Relaxed structures from a DFT study of an ordered monolayer of the alkene C14H28 (Si-H* + R-CH=CH2 → Si-CH2CH2R*, R = dodecyl) on Si(100)-(2×1), with one H on each dimer atom; 3.38 molecules per nm², 2 per cell

They can include metastable forms, forms that only their symmetry keeps from distorting, and reference structures, such as a clean host or a free molecule. Many lattices were held, and may come from another functional. Learned potentials proposed many of the starting structures, and made any amorphous part.

A slab (28 C, 68 H and 28 Si atoms), relaxed in rev-vdW-DF2 with the first 16 atoms held:
124
Lattice="8.1537 -2.7179 0 5.4358 5.4358 0 0 0 48" pbc="T T F"
H 4.632 -0.804 1
H 0.806 0.806 1.006
H 6.239 0.804 1
H 1.912 1.912 1.006
H 7.35 1.914 1
H 3.523 3.524 1.006
H 8.957 3.522 1
H 4.63 4.63 1.006
Si 0 0 1.928
Si 5.436 0 1.928
Si 2.718 2.718 1.928
Si 8.154 2.718 1.928
Si 6.795 -1.359 3.287
Si 4.077 1.359 3.287
Si 9.513 1.359 3.287
Si 6.795 4.077 3.287
Si 2.739 -0.023 4.649
Si 5.457 2.695 4.649
Si 8.132 0.023 4.656
Si 10.85 2.741 4.656
Si 1.365 1.359 5.939
Si 4.083 4.077 5.939
Si 4.07 -1.356 6.095
Si 6.788 1.362 6.096
Si 0.009 -0.002 7.265
Si 2.727 2.716 7.264
Si 5.418 0.012 7.501
Si 8.137 2.73 7.501
Si 6.843 -1.434 8.733
Si 9.561 1.284 8.732
Si 4.003 1.436 8.784
Si 6.72 4.153 8.785
Si 8.646 -0.525 9.93
Si 11.363 2.192 9.931
Si 2.206 0.52 10.017
Si 4.924 3.237 10.018
H 8.293 -0.198 11.35
H 4.765 -0.129 11.357
H 11.008 2.517 11.351
H 7.483 2.584 11.357
H 6.533 1.16 11.76
H 9.253 3.881 11.757
C 2.695 0.291 11.855
C 5.413 3.008 11.856
C 3.987 -0.504 12.053
C 6.704 2.212 12.054
H 2.801 1.315 12.265
H 5.522 4.032 12.265
H 1.857 -0.169 12.41
H 4.575 2.55 12.413
H 6.56 -0.953 12.857
H 9.28 1.767 12.856
H 8.327 0.379 13.362
H 11.041 3.097 13.367
C 4.549 -0.46 13.479
C 7.268 2.255 13.479
C 5.828 -1.286 13.619
C 8.549 1.431 13.617
H 4.745 0.592 13.761
H 7.464 3.308 13.762
H 3.786 -0.827 14.192
H 6.507 1.887 14.194
H 8.481 -1.706 14.305
H 11.204 1.014 14.3
H 10.253 -0.407 14.737
H 12.964 2.313 14.746
C 6.483 -1.244 14.997
C 10.483 0.63 15.05
C 9.205 1.47 14.995
C 7.76 -2.085 15.055
H 6.716 -0.198 15.273
H 9.435 2.515 15.274
H 5.769 -1.607 15.762
H 2.288 0.241 15.757
H 8.492 1.102 15.758
H 5.011 2.956 15.752
H 4.098 1.491 16.12
H 6.809 4.213 16.125
C 8.421 -2.104 16.432
C 11.143 0.609 16.427
C 1.566 -0.191 16.477
C 4.289 2.523 16.472
H 8.623 -1.065 16.755
H 11.344 1.648 16.753
H 7.709 -2.515 17.174
H 4.244 -0.525 17.232
H 10.431 0.196 17.168
H 6.967 2.191 17.231
H 6.091 0.688 17.523
H 8.803 3.408 17.525
C 3.519 -1.004 17.918
C 2.198 -0.238 17.868
C 6.241 1.712 17.915
C 4.92 2.477 17.864
H 2.36 0.795 18.23
H 5.081 3.511 18.224
H 4.205 2.02 18.573
H 6.919 4.74 18.579
H 6.177 -1.328 18.689
H 8.898 1.388 18.69
H 8.046 -0.132 18.957
H 10.761 2.587 18.957
C 4.123 -1.085 19.32
C 6.844 1.632 19.318
C 8.179 0.887 19.366
C 10.894 3.607 19.366
H 4.259 -0.061 19.72
H 6.98 2.655 19.718
H 6.124 1.139 19.999
H 8.84 3.858 20.001
H 8.127 -2.158 20.103
H 10.847 0.556 20.106
H 1.874 1.743 20.479
H 4.592 4.464 20.478
C 6.065 -1.918 20.767
C 10.132 0.076 20.793
C 8.784 0.797 20.768
C 12.849 2.798 20.791
H 6.18 -0.897 21.174
H 8.9 1.818 21.175
H 8.075 0.283 21.441
H 10.792 3.003 21.441
H 10.579 0.081 21.8
H 13.298 2.804 21.797

A slab (28 C, 68 H and 28 Si atoms), relaxed in rev-vdW-DF2 with the first 16 atoms held:
124
Lattice="5.4358 -5.4358 0 5.4358 5.4358 0 0 0 48" pbc="T T F"
H 3.521 -1.914 1
H 4.632 -0.804 1
H 0.806 0.806 1.006
H 6.239 0.804 1
H 1.912 1.912 1.006
H 7.35 1.914 1
H 3.524 3.523 1.006
H 4.63 4.63 1.006
Si 2.718 -2.718 1.928
Si 0 0 1.928
Si 5.436 0 1.928
Si 2.718 2.718 1.928
Si 4.077 -4.077 3.287
Si 1.359 -1.359 3.287
Si 6.795 -1.359 3.287
Si 4.077 1.359 3.287
Si 5.411 -2.694 4.656
Si 2.74 -0.021 4.664
Si 8.129 0.023 4.656
Si 5.458 2.697 4.664
Si 6.791 -4.069 5.952
Si 9.509 -1.351 5.952
Si 4.078 -1.363 6.111
Si 6.796 1.354 6.11
Si 5.43 -5.424 7.286
Si 8.147 -2.707 7.285
Si 5.446 -0.014 7.522
Si 8.163 2.704 7.521
Si 4.155 -4.145 8.813
Si 6.873 -1.428 8.813
Si 3.996 1.412 8.759
Si 6.714 4.13 8.759
Si 2.188 0.496 9.967
Si 4.906 3.214 9.967
Si 5.955 -3.223 10.057
Si 8.673 -0.504 10.057
H 5.301 -0.663 11.413
H 2.523 0.134 11.384
H 8.019 2.056 11.414
H 5.24 2.852 11.384
H 3.873 -1.612 11.798
H 6.59 1.106 11.797
C 5.716 -2.739 11.895
C 8.433 -0.02 11.895
C 4.922 -1.446 12.102
C 7.639 1.272 12.101
H 6.739 -2.636 12.31
H 9.456 0.081 12.311
H 5.253 -3.579 12.445
H 7.97 -0.861 12.443
H 1.765 -1.594 12.923
H 4.484 1.124 12.923
H 3.086 0.173 13.409
H 5.804 2.893 13.409
C 4.957 -0.896 13.533
C 7.674 1.822 13.533
C 4.137 0.388 13.675
C 6.855 3.106 13.676
H 6.008 -0.707 13.825
H 8.725 2.009 13.826
H 4.58 -1.662 14.237
H 7.295 1.055 14.236
H 1.006 0.322 14.378
H 3.724 3.04 14.377
H 2.296 2.092 14.792
H 5.014 4.808 14.793
C 0.613 -0.403 15.118
C 4.166 1.033 15.059
C 3.331 2.315 15.117
C 6.885 3.751 15.059
H 2.493 -1.46 15.349
H 5.21 1.257 15.349
H 5.657 -3.159 15.844
H 8.372 -0.441 15.842
H 3.789 0.316 15.814
H 6.508 3.034 15.814
H 4.185 -4.073 16.18
H 6.902 -1.356 16.181
C 5.213 -3.889 16.548
C 7.93 -1.171 16.548
C 0.579 0.246 16.5
C 3.297 2.964 16.5
H 1.614 0.442 16.839
H 4.333 3.161 16.837
H 2.875 2.247 17.23
H 5.591 4.965 17.23
H 4.864 -1.221 17.33
H 7.583 1.498 17.33
H 3.36 -2.102 17.606
H 6.079 0.618 17.604
C 5.149 -3.274 17.947
C 7.867 -0.555 17.946
C 4.382 -1.953 18.005
C 7.1 0.766 18.004
H 6.177 -3.117 18.323
H 8.896 -0.399 18.321
H 4.682 -3.997 18.642
H 7.401 -1.279 18.642
H 4.032 0.691 18.791
H 6.75 3.41 18.789
H 2.519 -0.173 19.06
H 5.236 2.546 19.057
C 4.293 -1.362 19.413
C 7.01 1.356 19.412
C 3.539 -0.033 19.466
C 6.256 2.686 19.465
H 5.314 -1.223 19.817
H 8.031 1.496 19.817
H 3.803 -2.091 20.086
H 6.519 0.628 20.085
H 0.457 -0.089 20.2
H 3.175 2.627 20.199
H 7.094 -3.644 20.59
H 9.81 -0.925 20.583
C 3.447 0.57 20.869
C 2.71 1.909 20.895
C 6.163 3.289 20.867
C 5.426 4.628 20.892
H 4.468 0.698 21.272
H 7.184 3.417 21.272
H 2.944 -0.145 21.545
H 5.659 2.574 21.543
H 2.719 2.363 21.899
H 5.43 5.08 21.897

A slab (28 C, 68 H and 28 Si atoms), relaxed in rev-vdW-DF2 with the first 16 atoms held:
124
Lattice="8.1537 -2.7179 0 5.4358 5.4358 0 0 0 48" pbc="T T F"
H 4.632 -0.804 1
H 0.806 0.806 1.006
H 6.239 0.804 1
H 1.912 1.912 1.006
H 7.35 1.914 1
H 3.523 3.524 1.006
H 8.957 3.522 1
H 4.63 4.63 1.006
Si 0 0 1.928
Si 5.436 0 1.928
Si 2.718 2.718 1.928
Si 8.154 2.718 1.928
Si 6.795 -1.359 3.287
Si 4.077 1.359 3.287
Si 9.513 1.359 3.287
Si 6.795 4.077 3.287
Si 2.742 -0.023 4.65
Si 8.128 0.029 4.651
Si 5.457 2.695 4.653
Si 10.851 2.736 4.654
Si 9.517 -1.349 5.926
Si 4.071 4.065 5.945
Si 4.08 -1.361 6.094
Si 6.791 1.363 6.103
Si 8.155 -2.707 7.234
Si 2.714 2.705 7.286
Si 5.425 0.004 7.507
Si 8.162 2.719 7.504
Si 6.862 -1.438 8.731
Si 6.735 4.181 8.722
Si 9.585 1.288 8.779
Si 3.991 1.411 8.798
Si 4.957 3.241 9.932
Si 8.641 -0.52 9.976
Si 11.387 2.221 9.988
Si 2.198 0.483 10.056
H 5.416 2.92 11.332
H 8.204 -0.166 11.378
H 4.76 0.177 11.664
C 11.015 2.664 11.8
H 10.257 3.462 11.824
C 2.615 -0.063 11.858
H 8.041 4.265 11.883
H 10.905 0.514 12.165
H 11.944 3.111 12.197
C 3.959 0.467 12.373
H 3.955 1.57 12.359
H 1.787 0.262 12.517
C 10.57 1.454 12.646
H 9.467 1.398 12.652
H 6.443 -0.184 13.295
H 4.926 3.588 13.425
C 4.35 -0.003 13.779
H 4.165 -1.091 13.874
H 6.01 1.377 13.993
H 12.973 2.547 13.97
C 5.823 0.289 14.082
C 11.095 1.444 14.086
C 4.468 4.239 14.195
H 3.697 0.482 14.531
H 10.75 0.511 14.568
H 10.64 2.271 14.665
H 8.331 -0.613 14.829
H 7.006 3.412 14.881
C 6.301 -0.203 15.449
H 8.104 1.001 15.513
H 6.02 -1.267 15.576
H 1.357 -0.406 15.559
C 7.813 -0.06 15.64
C 4.994 3.825 15.568
C 6.509 3.968 15.702
H 4.705 2.775 15.766
H 5.771 0.346 16.252
H 2.179 1.711 16.36
H 9.058 3.064 16.379
H 4.497 4.427 16.355
C 8.311 -0.569 16.995
H 10.128 0.608 17.048
C 7.04 3.471 17.045
H 8.009 -1.626 17.123
H 3.405 -0.764 17.077
C 9.825 -0.45 17.174
H 6.754 2.409 17.18
C 8.553 3.61 17.2
H 7.802 -0.01 17.805
H 4.2 1.336 17.874
H 11.089 2.676 17.902
H 6.535 4.022 17.864
C 2.177 1.754 18.521
C 9.066 3.094 18.544
H 5.434 -1.147 18.589
H 1.885 0.693 18.645
H 3.982 2.949 18.56
C 3.691 1.888 18.69
H 8.775 2.032 18.664
C 10.578 3.228 18.716
H 9.822 -0.415 19.338
H 6.232 0.97 19.391
H 13.109 2.292 19.439
H 8.555 3.638 19.363
C 4.208 1.383 20.038
H 7.45 -1.519 20.093
H 6.007 2.587 20.063
C 11.083 2.721 20.067
H 3.924 0.32 20.166
C 5.72 1.527 20.202
H 10.794 1.66 20.194
C 12.595 2.859 20.241
H 8.281 0.619 20.91
H 3.697 1.931 20.854
H 10.569 3.272 20.879
H 6.993 4.671 20.975
C 6.237 1.034 21.554
H 8.062 2.23 21.624
C 13.1 2.379 21.602
H 5.945 -0.024 21.689
H 1.336 0.854 21.67
C 7.752 1.175 21.703
H 4.651 4.041 21.746
C 1.024 -0.199 21.758
H 5.73 1.595 22.362
H 12.589 2.95 22.399
H 8.104 0.792 22.673
H 6.806 4.863 22.735
